Relaxed surfaces of Sc7V9O24 (P1)

Miller indices refer to the conventional cell with roughly a = 8.3 Å, b = 8.3 Å, c = 8.3 Å, alpha = 109.8°, beta = 109.6°, gamma = 108.6°. A slab's termination, or an adsorbate's site, needn't be the most stable one. Unless it was free, the lattice is the bulk crystal's, which may come from another functional.

A (111) slab (72 O, 21 Sc and 27 V atoms, net moment 54 μB), relaxed in r2SCAN+U with the first 40 atoms held:
120
Lattice="13.4706 0 0 -6.7315 11.8024 0 0 0 22.4682" pbc="T T F"
O 6.418 4.168 9.035
O 8.159 6.868 9.04
O 5.113 7.056 9.01
O 3.451 3.858 9.223
O 10.038 4.405 9.317
O -2.029 6.728 9.349
O 6.206 9.876 9.296
O 3.515 9.968 9.321
O 4.661 1.41 9.367
O 1.624 1.359 9.524
O -0.492 4.081 9.488
O 11.719 1.008 9.559
V 11.372 2.996 9.816
Sc 1.485 3.397 9.778
Sc 8.235 3.366 9.803
Sc 3.453 5.923 9.78
Sc 7.968 8.839 9.824
Sc -6.673 11.795 9.805
V 9.932 0.146 9.985
V 3.229 0.186 10.003
V -0.245 6.022 9.979
V 6.549 6.033 10.001
V 5.093 3.198 10.145
V 6.296 0.291 10.161
V 9.696 6.164 10.169
Sc -1.867 8.72 10.19
V 4.875 8.729 10.16
Sc 1.78 9.141 10.17
O 1.365 11.208 10.433
O 0.062 7.968 10.451
O -1.966 10.789 10.481
O 9.636 2.102 10.574
O 1.589 5.365 10.556
O -4.982 10.717 10.552
O 6.805 2.14 10.709
O 3.171 7.698 10.738
O -3.794 8.18 10.794
O 8.031 5.11 10.952
O 5.031 5.174 10.957
O 6.558 7.865 11.018
O -0.282 8.133 6.276
O 1.439 10.853 6.318
O -1.72 10.993 6.296
O 6.282 2.062 6.563
O -3.379 7.841 6.569
O 3.291 8.252 6.606
O 4.965 5.022 6.671
O 8.33 5.247 6.662
O 6.277 8 6.656
O 4.748 10.672 6.743
O 3.51 2.264 6.76
O -2.076 5.316 6.761
Sc 6.733 3.953 7.034
Sc 8.237 7.279 7.023
Sc 7.872 0.91 7.132
V 4.63 6.979 7.085
Sc 1.449 7.441 7.094
Sc -3.194 9.825 7.106
V -0.191 9.997 7.063
V 3.333 4.102 7.246
V 4.851 0.884 7.319
V 9.907 4.249 7.293
V -1.641 7.182 7.304
V 6.394 9.86 7.275
V 2.959 10.117 7.338
Sc 11.579 0.811 7.523
Sc 1.812 1.336 7.497
O 11.487 2.868 7.544
V -0.54 4.319 7.503
O 0.105 0.18 7.568
O 1.224 3.379 7.578
O 8.491 2.864 7.776
O 2.846 6.001 7.79
O -5.186 9.336 7.771
O 0.079 6.115 7.948
O 9.656 0.362 8.03
O -3.605 11.661 7.954
O -1.696 9.133 8.228
O 1.282 9.083 8.219
O -0.21 11.779 8.27
O -1.666 3.024 11.719
O 13.276 0.324 11.77
O 1.338 2.963 11.764
O 3.466 11.673 11.938
O -0.552 5.941 12.038
O 3.313 0.466 12.052
O 4.745 2.754 12.08
O -3.226 6.125 12.128
O 4.628 9.263 12.096
O 6.163 0.085 12.355
O -1.632 8.823 12.433
O 1.637 9.292 12.405
Sc 1.457 11.331 12.438
Sc 0.141 7.812 12.489
V -2.198 10.755 12.471
Sc 10.19 1.973 12.663
V 6.589 2.173 12.696
Sc 1.232 4.867 12.705
V 3.26 7.904 12.721
V -3.703 8.024 12.743
Sc -5.221 11.269 12.693
V 2.885 2.256 12.842
V -1.854 4.689 12.824
V 5.173 11.128 12.811
V -0.183 2.089 12.875
Sc 4.86 4.794 12.941
Sc 8.452 5.2 12.943
V 6.305 8.175 12.886
O 8.267 1.418 13.211
O 1.785 6.81 13.238
O -3.788 9.886 13.232
O 6.742 4.035 13.311
O 4.841 6.887 13.303
O 8.101 7.242 13.316
O 9.917 3.892 13.402
O 3.033 4.123 13.447
O 6.69 9.999 13.371
O 11.761 1.057 13.654
O 1.453 1.29 13.686
O -0.33 3.938 13.695

A (111) slab (72 O, 21 Sc and 27 V atoms, net moment 54 μB), relaxed in r2SCAN+U with the first 40 atoms held:
120
Lattice="13.4706 0 0 -6.7315 11.8024 0 0 0 22.4682" pbc="T T F"
O -0.282 8.133 6.275
O 1.439 10.853 6.317
O -1.72 10.993 6.295
O 6.282 2.062 6.561
O -3.379 7.841 6.567
O 3.291 8.252 6.605
O 4.965 5.022 6.669
O 8.33 5.247 6.66
O 6.277 8 6.655
O 4.748 10.672 6.741
O 3.51 2.264 6.758
O -2.076 5.316 6.76
Sc 6.733 3.953 7.033
Sc 8.237 7.279 7.021
Sc 7.872 0.91 7.13
V 4.63 6.979 7.083
Sc 1.449 7.441 7.092
Sc -3.194 9.825 7.105
V -0.191 9.997 7.061
V 3.333 4.102 7.244
V 4.851 0.884 7.317
V 9.907 4.249 7.292
V -1.641 7.182 7.303
V 6.394 9.86 7.273
V 2.959 10.117 7.336
Sc 11.579 0.811 7.521
Sc 1.812 1.336 7.495
O 11.487 2.868 7.542
V -0.54 4.319 7.501
O 0.105 0.18 7.566
O 1.224 3.379 7.577
O 8.491 2.864 7.774
O 2.846 6.001 7.789
O -5.186 9.336 7.77
O 0.079 6.115 7.946
O 9.656 0.362 8.028
O -3.605 11.661 7.953
O -1.696 9.133 8.227
O 1.282 9.083 8.217
O -0.21 11.779 8.269
O 6.406 4.167 9.016
O 8.169 6.852 9.026
O 5.106 7.052 9.008
O 3.414 3.855 9.247
O 10.03 4.379 9.315
O 6.202 9.905 9.286
O 4.652 1.396 9.377
O -2.008 6.723 9.384
O 3.499 10.015 9.379
O 11.775 1.002 9.52
O 1.661 1.394 9.509
O -0.533 4.094 9.482
Sc 0.114 0.008 9.807
V 11.343 2.947 9.822
Sc 8.232 3.342 9.775
Sc 1.445 3.44 9.795
Sc 3.413 5.908 9.77
Sc 7.986 8.872 9.786
V 3.219 0.169 9.998
V 9.913 0.162 9.993
V -0.226 6.021 9.996
V 6.541 6.033 9.985
V 5.06 3.171 10.144
V 6.224 0.284 10.165
V 9.727 6.185 10.183
Sc -1.831 8.67 10.191
V 4.846 8.76 10.161
Sc 1.783 9.195 10.175
O 9.613 2.028 10.523
O 0.124 7.96 10.491
O -4.981 10.723 10.549
O -1.985 10.751 10.481
O 1.258 11.202 10.471
O 1.572 5.38 10.568
O 6.79 2.116 10.698
O 3.138 7.707 10.725
O -3.774 8.207 10.729
O 8.032 5.101 10.961
O 5.019 5.179 10.951
O 6.565 7.869 10.982
O -1.708 3.003 11.717
O -0.191 0.335 11.772
O 1.315 2.966 11.77
O 3.432 11.656 11.94
O 3.295 0.463 12.05
O 4.727 2.752 12.071
O -0.556 5.935 12.058
O -3.226 6.14 12.125
O 4.618 9.263 12.083
O 6.116 0.098 12.383
O -1.638 8.807 12.43
O 1.641 9.295 12.444
Sc 0.152 7.811 12.511
V -2.213 10.734 12.469
Sc 1.409 11.329 12.456
Sc 10.172 1.953 12.671
V 6.567 2.176 12.687
Sc 1.22 4.861 12.733
V 3.249 7.904 12.712
V -3.721 8.034 12.706
Sc -5.23 11.276 12.71
V 2.872 2.25 12.838
V -1.874 4.684 12.814
V 5.159 11.126 12.794
V -0.199 2.087 12.878
Sc 4.849 4.801 12.927
Sc 8.431 5.2 12.932
V 6.3 8.175 12.851
O 8.248 1.422 13.206
O 1.788 6.798 13.249
O -3.802 9.881 13.229
O 6.724 4.037 13.307
O 4.839 6.892 13.284
O 8.091 7.249 13.285
O 9.898 3.888 13.384
O 3.023 4.118 13.448
O 6.678 10.001 13.353
O 11.739 1.04 13.655
O 1.444 1.291 13.698
O -0.357 3.915 13.691

A (111) slab with H2O added as an adsorbate (2 H, 73 O, 21 Sc and 27 V atoms, net moment 54 μB), relaxed in r2SCAN+U with the first 40 atoms held:
123
Lattice="13.4706 0 0 -6.7315 11.8024 0 0 0 22.4682" pbc="T T F"
O -0.282 8.133 6.275
O 1.439 10.853 6.317
O -1.72 10.993 6.295
O 6.282 2.062 6.561
O -3.379 7.841 6.567
O 3.291 8.252 6.605
O 4.965 5.022 6.669
O 8.33 5.247 6.66
O 6.277 8 6.655
O 4.748 10.672 6.741
O 3.51 2.264 6.758
O -2.076 5.316 6.76
Sc 6.733 3.953 7.033
Sc 8.237 7.279 7.021
Sc 7.872 0.91 7.13
V 4.63 6.979 7.083
Sc 1.449 7.441 7.092
Sc -3.194 9.825 7.105
V -0.191 9.997 7.061
V 3.333 4.102 7.244
V 4.851 0.884 7.317
V 9.907 4.249 7.292
V -1.641 7.182 7.303
V 6.394 9.86 7.273
V 2.959 10.117 7.336
Sc 11.579 0.811 7.521
Sc 1.812 1.336 7.495
O 11.487 2.868 7.542
V -0.54 4.319 7.501
O 0.105 0.18 7.566
O 1.224 3.379 7.577
O 8.491 2.864 7.774
O 2.846 6.001 7.789
O -5.186 9.336 7.77
O 0.079 6.115 7.946
O 9.656 0.362 8.028
O -3.605 11.661 7.953
O -1.696 9.133 8.227
O 1.282 9.083 8.217
O -0.21 11.779 8.269
O 6.407 4.166 9.017
O 8.167 6.85 9.024
O 5.107 7.052 9.007
O 3.415 3.854 9.246
O 10.031 4.377 9.315
O 6.2 9.907 9.285
O 4.652 1.396 9.377
O -2.007 6.721 9.384
O 3.493 10.012 9.383
O 11.774 1.001 9.521
O 1.659 1.394 9.507
O -0.532 4.095 9.483
Sc 0.113 0.008 9.807
V 11.346 2.948 9.822
Sc 8.234 3.339 9.774
Sc 1.444 3.44 9.788
Sc 3.415 5.907 9.767
Sc 7.985 8.873 9.783
V 3.218 0.17 9.997
V 9.911 0.156 9.994
V -0.223 6.034 10.003
V 6.543 6.033 9.984
V 5.061 3.17 10.144
V 6.225 0.282 10.165
V 9.728 6.186 10.179
Sc -1.826 8.668 10.193
V 4.844 8.761 10.157
Sc 1.769 9.181 10.185
O 9.615 2.028 10.526
O 0.115 7.961 10.511
O -1.987 10.756 10.478
O 1.255 11.195 10.478
O 1.577 5.376 10.569
O -4.982 10.723 10.55
O 6.792 2.114 10.698
O 3.139 7.703 10.724
O -3.779 8.204 10.721
O 8.033 5.1 10.96
O 5.02 5.179 10.951
O 6.567 7.869 10.981
O -1.706 3.01 11.721
O -0.192 0.338 11.774
O 1.316 2.959 11.766
O 3.431 11.655 11.944
O 3.291 0.466 12.048
O 4.729 2.752 12.072
O -0.545 5.942 12.061
O -3.221 6.141 12.122
O 4.622 9.264 12.08
O 6.116 0.096 12.389
O -1.669 8.814 12.398
O 1.642 9.282 12.451
V -2.215 10.736 12.463
Sc 1.41 11.32 12.462
Sc 0.122 7.823 12.589
Sc 10.172 1.956 12.668
V 6.571 2.174 12.686
Sc 1.229 4.856 12.705
V 3.258 7.903 12.706
V -3.721 8.043 12.695
Sc -5.231 11.279 12.71
V 2.874 2.247 12.838
V -1.867 4.693 12.811
V 6.305 8.177 12.849
V 5.159 11.128 12.793
V -0.198 2.09 12.88
Sc 4.852 4.798 12.924
Sc 8.435 5.202 12.928
O 8.249 1.419 13.209
O -3.808 9.884 13.235
O 6.727 4.036 13.309
O 1.825 6.773 13.276
O 4.849 6.893 13.287
O 8.095 7.249 13.287
O 9.905 3.894 13.39
O 6.677 10.003 13.357
O 3.025 4.115 13.45
O 11.741 1.045 13.656
O 1.444 1.293 13.703
O -0.345 3.927 13.695
O -0.061 7.695 14.873
H 0.724 7.126 14.959
H -0.706 7.439 15.536

A (111) slab with H2O added as an adsorbate (2 H, 73 O, 21 Sc and 27 V atoms, net moment 54 μB), relaxed in r2SCAN+U with the first 40 atoms held:
123
Lattice="13.4706 0 0 -6.7315 11.8024 0 0 0 22.4682" pbc="T T F"
O 11.761 1.057 6.315
O 1.453 1.29 6.284
O -0.33 3.938 6.275
O 3.033 4.123 6.523
O 9.917 3.892 6.568
O 6.69 9.999 6.599
O 6.742 4.035 6.659
O 1.785 6.81 6.731
O 4.841 6.887 6.667
O 8.101 7.242 6.654
O -3.788 9.886 6.738
O 8.267 1.418 6.759
Sc 4.86 4.794 7.029
Sc 8.452 5.2 7.026
V -0.183 2.089 7.095
V 2.885 2.256 7.128
V -1.854 4.689 7.146
V 6.305 8.175 7.084
V 3.26 7.904 7.249
V -3.703 8.024 7.227
V 5.173 11.128 7.158
Sc 10.19 1.973 7.307
V 6.589 2.173 7.273
Sc 1.232 4.867 7.264
Sc -5.221 11.269 7.277
Sc 0.141 7.812 7.481
O -1.632 8.823 7.537
V -2.198 10.755 7.499
Sc 1.457 11.331 7.532
O 6.163 0.085 7.615
O 1.637 9.292 7.565
O -3.226 6.125 7.842
O 3.313 0.466 7.917
O 4.745 2.754 7.89
O -0.552 5.941 7.932
O 4.628 9.263 7.874
O 3.466 11.673 8.032
O 13.276 0.324 8.2
O 1.338 2.963 8.206
O -1.666 3.024 8.251
O 8.045 5.101 9.001
O 5.035 5.179 9.005
O 6.586 7.877 8.961
O 3.158 7.703 9.235
O -3.771 8.208 9.213
O 6.809 2.119 9.268
O 9.639 2.042 9.436
O 1.577 5.386 9.408
O -4.967 10.738 9.432
O 0.123 7.966 9.494
O -1.972 10.761 9.495
O 1.291 11.213 9.512
V 6.253 0.285 9.822
V 5.079 3.171 9.817
V 9.736 6.188 9.779
Sc -1.835 8.68 9.772
V 4.869 8.762 9.789
Sc 1.797 9.197 9.774
V 3.235 0.18 9.986
V 9.944 0.171 9.976
V -0.225 6.029 9.983
V 6.558 6.036 9.967
Sc 0.11 0.025 10.181
V 11.364 2.951 10.155
Sc 8.245 3.345 10.19
Sc 1.453 3.445 10.178
Sc 3.429 5.909 10.185
Sc 8.001 8.881 10.18
O 11.791 1.023 10.506
O 1.667 1.401 10.482
O -0.523 4.101 10.496
O 4.675 1.402 10.602
O -2.007 6.733 10.586
O 3.522 10.008 10.559
O 3.424 3.854 10.704
O 10.043 4.385 10.651
O 6.222 9.911 10.683
O 8.182 6.857 10.94
O 5.126 7.055 10.94
O 6.418 4.175 10.952
O 6.555 0.002 11.731
O -1.678 9.132 11.737
O 1.292 9.124 11.735
O 9.66 0.343 11.891
O 0.084 6.132 12.02
O -3.584 11.674 12.042
O 8.5 2.872 12.189
O 2.849 6.002 12.163
O -5.156 9.349 12.207
O 11.487 2.895 12.441
O 1.233 3.409 12.398
O 0.122 0.198 12.465
Sc 11.547 0.825 12.544
Sc 1.824 1.36 12.495
V -0.546 4.328 12.471
V 2.977 10.11 12.57
V 4.881 0.89 12.669
V 3.338 4.107 12.699
V 9.922 4.259 12.673
V -1.622 7.198 12.666
V 6.416 9.88 12.696
Sc 1.465 7.456 12.84
Sc 7.934 0.965 12.876
Sc 6.739 3.967 12.942
V 4.657 6.98 12.856
Sc 8.256 7.276 12.943
Sc -3.167 9.829 12.866
V -0.17 10.014 12.901
O 3.538 2.285 13.209
O -2.071 5.341 13.207
O 4.751 10.642 13.198
O 4.965 5.034 13.294
O 8.34 5.246 13.328
O 6.3 8.001 13.298
O 3.308 8.261 13.31
O 6.311 2.073 13.437
O -3.356 7.849 13.409
O -0.249 8.16 13.684
O 1.523 10.847 13.694
O -1.686 10.994 13.687
O 9.743 0.977 14.547
H 9.334 0.059 14.575
H 9.759 1.318 15.446

A (111) slab with H2O added as an adsorbate (2 H, 73 O, 21 Sc and 27 V atoms, net moment 54 μB), relaxed in r2SCAN+U with the first 40 atoms held:
123
Lattice="13.4706 0 0 -6.7315 11.8024 0 0 0 22.4682" pbc="T T F"
O 11.761 1.057 6.315
O 1.453 1.29 6.284
O -0.33 3.938 6.275
O 3.033 4.123 6.523
O 9.917 3.892 6.568
O 6.69 9.999 6.599
O 6.742 4.035 6.659
O 1.785 6.81 6.731
O 4.841 6.887 6.667
O 8.101 7.242 6.654
O -3.788 9.886 6.738
O 8.267 1.418 6.759
Sc 4.86 4.794 7.029
Sc 8.452 5.2 7.026
V -0.183 2.089 7.095
V 2.885 2.256 7.128
V -1.854 4.689 7.146
V 6.305 8.175 7.084
V 3.26 7.904 7.249
V -3.703 8.024 7.227
V 5.173 11.128 7.158
Sc 10.19 1.973 7.307
V 6.589 2.173 7.273
Sc 1.232 4.867 7.264
Sc -5.221 11.269 7.277
Sc 0.141 7.812 7.481
O -1.632 8.823 7.537
V -2.198 10.755 7.499
Sc 1.457 11.331 7.532
O 6.163 0.085 7.615
O 1.637 9.292 7.565
O -3.226 6.125 7.842
O 3.313 0.466 7.917
O 4.745 2.754 7.89
O -0.552 5.941 7.932
O 4.628 9.263 7.874
O 3.466 11.673 8.032
O 13.276 0.324 8.2
O 1.338 2.963 8.206
O -1.666 3.024 8.251
O 8.048 5.093 9.003
O 5.037 5.178 9.005
O 6.584 7.877 8.96
O 3.155 7.711 9.239
O -3.774 8.202 9.212
O 6.81 2.122 9.266
O 9.639 2.04 9.444
O 1.578 5.386 9.407
O -4.963 10.729 9.423
O 0.12 7.966 9.495
O -1.974 10.758 9.49
O 1.291 11.214 9.518
V 6.246 0.288 9.802
V 5.078 3.175 9.818
V 9.734 6.183 9.778
Sc -1.837 8.676 9.766
V 4.866 8.768 9.792
Sc 1.793 9.193 9.805
V 3.238 0.178 9.98
V 9.942 0.169 9.987
V -0.222 6.031 9.985
V 6.559 6.033 9.966
V 11.362 2.958 10.149
Sc 0.134 0.012 10.166
Sc 8.244 3.341 10.205
Sc 1.454 3.447 10.178
Sc 3.429 5.912 10.181
Sc 7.999 8.872 10.18
O 11.807 1.02 10.468
O 1.675 1.401 10.471
O -0.527 4.101 10.501
O 4.668 1.403 10.592
O -2.009 6.727 10.582
O 3.521 10.023 10.575
O 3.426 3.856 10.705
O 10.041 4.378 10.661
O 6.221 9.911 10.683
O 8.182 6.852 10.938
O 5.132 7.057 10.936
O 6.42 4.171 10.957
O -1.679 9.127 11.729
O -0.204 11.801 11.702
O 1.303 9.084 11.763
O 9.682 0.374 11.94
O 0.088 6.134 12.022
O -3.588 11.669 12.032
O 8.497 2.857 12.212
O 2.862 6.006 12.154
O -5.161 9.343 12.203
O 0.15 0.181 12.436
O 1.234 3.406 12.39
Sc 11.62 0.819 12.467
Sc 1.835 1.364 12.485
O 11.494 2.873 12.462
V -0.536 4.335 12.478
V 2.966 10.13 12.607
V 4.868 0.891 12.659
V 3.338 4.114 12.704
V 9.92 4.247 12.682
V -1.638 7.192 12.656
V 6.412 9.873 12.699
Sc 7.885 0.91 12.843
V 4.666 6.983 12.85
Sc 8.253 7.267 12.943
Sc 1.494 7.401 12.908
Sc -3.173 9.825 12.859
V -0.177 10.009 12.882
Sc 6.737 3.955 12.95
O 3.537 2.285 13.206
O -2.077 5.337 13.204
O 4.761 10.673 13.215
O 4.969 5.032 13.296
O 8.338 5.24 13.327
O 6.304 8.001 13.304
O 3.343 8.273 13.313
O 6.299 2.058 13.432
O -3.365 7.847 13.404
O -0.311 8.155 13.709
O 1.46 10.851 13.654
O -1.693 10.99 13.67
O 1.35 6.758 15.08
H 0.538 7.325 15.065
H 1.997 7.191 15.646

A (111) slab with NH3 added as an adsorbate (3 H, 1 N, 72 O, 21 Sc and 27 V atoms, net moment 54 μB), relaxed in r2SCAN+U with the first 40 atoms held:
124
Lattice="13.4706 0 0 -6.7315 11.8024 0 0 0 22.4682" pbc="T T F"
O -0.282 8.133 6.275
O 1.439 10.853 6.317
O -1.72 10.993 6.295
O 6.282 2.062 6.561
O -3.379 7.841 6.567
O 3.291 8.252 6.605
O 4.965 5.022 6.669
O 8.33 5.247 6.66
O 6.277 8 6.655
O 4.748 10.672 6.741
O 3.51 2.264 6.758
O -2.076 5.316 6.76
Sc 6.733 3.953 7.033
Sc 8.237 7.279 7.021
Sc 7.872 0.91 7.13
V 4.63 6.979 7.083
Sc 1.449 7.441 7.092
Sc -3.194 9.825 7.105
V -0.191 9.997 7.061
V 3.333 4.102 7.244
V 4.851 0.884 7.317
V 9.907 4.249 7.292
V -1.641 7.182 7.303
V 6.394 9.86 7.273
V 2.959 10.117 7.336
Sc 11.579 0.811 7.521
Sc 1.812 1.336 7.495
O 11.487 2.868 7.542
V -0.54 4.319 7.501
O 0.105 0.18 7.566
O 1.224 3.379 7.577
O 8.491 2.864 7.774
O 2.846 6.001 7.789
O -5.186 9.336 7.77
O 0.079 6.115 7.946
O 9.656 0.362 8.028
O -3.605 11.661 7.953
O -1.696 9.133 8.227
O 1.282 9.083 8.217
O -0.21 11.779 8.269
O 6.404 4.164 9.014
O 8.168 6.852 9.024
O 5.103 7.052 9.006
O 3.412 3.856 9.248
O 10.031 4.379 9.315
O 6.206 9.904 9.288
O 4.653 1.397 9.375
O -2.011 6.723 9.384
O 3.501 10.016 9.378
O 11.776 1.003 9.52
O 1.661 1.396 9.508
O -0.534 4.094 9.483
Sc 0.115 0.004 9.806
V 11.343 2.949 9.822
Sc 8.233 3.34 9.771
Sc 1.444 3.441 9.794
Sc 3.411 5.909 9.769
Sc 8.001 8.865 9.799
V 3.22 0.171 9.995
V 9.916 0.162 9.993
V -0.23 6.024 9.995
V 6.54 6.034 9.978
V 5.06 3.172 10.142
V 6.226 0.284 10.163
V 9.723 6.191 10.187
Sc -1.851 8.67 10.195
V 4.85 8.761 10.159
Sc 1.783 9.196 10.172
O 9.614 2.029 10.526
O 0.119 7.964 10.487
O -1.982 10.753 10.479
O 1.262 11.204 10.469
O 1.57 5.382 10.57
O -4.977 10.728 10.551
O 6.791 2.115 10.698
O 3.138 7.707 10.724
O -3.777 8.205 10.751
O 5.019 5.179 10.949
O 8.028 5.097 10.952
O 6.564 7.866 10.975
O -1.707 2.999 11.721
O 13.277 0.332 11.773
O 1.315 2.967 11.772
O 3.437 11.657 11.942
O 3.298 0.468 12.045
O 4.725 2.752 12.07
O -0.555 5.937 12.061
O -3.218 6.125 12.119
O 4.623 9.263 12.083
O 6.12 0.097 12.38
O 1.647 9.297 12.443
Sc 0.164 7.813 12.5
O -1.627 8.809 12.45
V -2.22 10.743 12.466
Sc 1.414 11.329 12.451
Sc 10.175 1.952 12.675
V 6.567 2.172 12.686
Sc 1.221 4.863 12.732
V 3.259 7.903 12.711
Sc -5.224 11.268 12.703
V 2.871 2.251 12.837
V -1.875 4.681 12.807
V -3.625 7.992 12.807
V 6.317 8.163 12.847
V 5.164 11.12 12.795
V -0.197 2.083 12.879
Sc 4.849 4.798 12.923
Sc 8.421 5.197 12.916
O 8.249 1.421 13.212
O -3.787 9.902 13.244
O 6.719 4.03 13.312
O 1.791 6.8 13.256
O 4.841 6.888 13.285
O 8.067 7.215 13.292
O 9.902 3.889 13.398
O 6.686 9.993 13.36
O 3.023 4.117 13.453
O 11.742 1.036 13.662
O 1.446 1.288 13.698
O -0.355 3.917 13.696
N -3.185 7.689 14.953
H -2.656 6.915 15.338
H -4.133 7.622 15.316
H -2.788 8.551 15.311

A (111) slab with NH3 added as an adsorbate (3 H, 1 N, 72 O, 21 Sc and 27 V atoms, net moment 54 μB), relaxed in r2SCAN+U with the first 40 atoms held:
124
Lattice="13.4706 0 0 -6.7315 11.8024 0 0 0 22.4682" pbc="T T F"
O -0.282 8.133 6.275
O 1.439 10.853 6.317
O -1.72 10.993 6.295
O 6.282 2.062 6.561
O -3.379 7.841 6.567
O 3.291 8.252 6.605
O 4.965 5.022 6.669
O 8.33 5.247 6.66
O 6.277 8 6.655
O 4.748 10.672 6.741
O 3.51 2.264 6.758
O -2.076 5.316 6.76
Sc 6.733 3.953 7.033
Sc 8.237 7.279 7.021
Sc 7.872 0.91 7.13
V 4.63 6.979 7.083
Sc 1.449 7.441 7.092
Sc -3.194 9.825 7.105
V -0.191 9.997 7.061
V 3.333 4.102 7.244
V 4.851 0.884 7.317
V 9.907 4.249 7.292
V -1.641 7.182 7.303
V 6.394 9.86 7.273
V 2.959 10.117 7.336
Sc 11.579 0.811 7.521
Sc 1.812 1.336 7.495
O 11.487 2.868 7.542
V -0.54 4.319 7.501
O 0.105 0.18 7.566
O 1.224 3.379 7.577
O 8.491 2.864 7.774
O 2.846 6.001 7.789
O -5.186 9.336 7.77
O 0.079 6.115 7.946
O 9.656 0.362 8.028
O -3.605 11.661 7.953
O -1.696 9.133 8.227
O 1.282 9.083 8.217
O -0.21 11.779 8.269
O 6.405 4.168 9.014
O 8.168 6.852 9.024
O 5.105 7.053 9.007
O 3.413 3.855 9.248
O 10.033 4.379 9.313
O 6.202 9.907 9.285
O 4.651 1.393 9.38
O -2.006 6.727 9.385
O 3.501 10.015 9.377
O 11.775 1.005 9.519
O 1.661 1.395 9.509
O -0.532 4.096 9.483
Sc 0.115 0.012 9.803
V 11.344 2.951 9.823
Sc 8.232 3.342 9.771
Sc 1.445 3.438 9.794
Sc 3.412 5.908 9.769
Sc 7.986 8.872 9.784
V 3.228 0.158 10.008
V 9.916 0.165 9.987
V -0.231 6.028 9.997
V 6.542 6.034 9.983
V 5.062 3.169 10.141
V 6.216 0.273 10.168
V 9.732 6.186 10.178
Sc -1.834 8.697 10.204
V 4.846 8.761 10.161
Sc 1.783 9.194 10.172
O 9.613 2.031 10.526
O 0.116 7.97 10.498
O -4.987 10.725 10.548
O -1.996 10.746 10.497
O 1.268 11.202 10.458
O 1.572 5.379 10.573
O 6.794 2.117 10.688
O 3.136 7.706 10.724
O -3.769 8.204 10.719
O 5.019 5.179 10.949
O 8.031 5.098 10.957
O 6.565 7.871 10.98
O -1.714 3.01 11.72
O -0.193 0.349 11.77
O 1.314 2.958 11.774
O 3.44 11.665 11.936
O 3.304 0.458 12.068
O 4.732 2.751 12.071
O -0.555 5.94 12.061
O -3.224 6.125 12.118
O 4.615 9.266 12.081
O 6.148 0.121 12.344
O 1.64 9.303 12.449
Sc 1.427 11.335 12.437
Sc 0.146 7.82 12.514
O -1.635 8.826 12.485
V -2.176 10.792 12.571
Sc 10.178 1.959 12.675
V 6.587 2.186 12.674
Sc 1.224 4.869 12.726
V 3.25 7.906 12.712
V -3.728 8.047 12.691
Sc -5.239 11.265 12.687
V 2.872 2.25 12.833
V -1.879 4.689 12.812
V 5.158 11.131 12.791
V -0.197 2.094 12.884
Sc 4.852 4.801 12.922
Sc 8.436 5.204 12.926
V 6.303 8.175 12.852
O 8.254 1.422 13.226
O -3.886 9.838 13.214
O 6.727 4.036 13.311
O 1.786 6.804 13.257
O 4.837 6.892 13.285
O 8.075 7.233 13.276
O 9.904 3.888 13.401
O 3.025 4.119 13.447
O 6.663 10.005 13.358
O 11.746 1.042 13.663
O 1.466 1.281 13.715
O -0.348 3.913 13.687
N -2.095 11.111 14.777
H -2.898 11.665 15.065
H -2.244 10.186 15.167
H -1.27 11.52 15.2
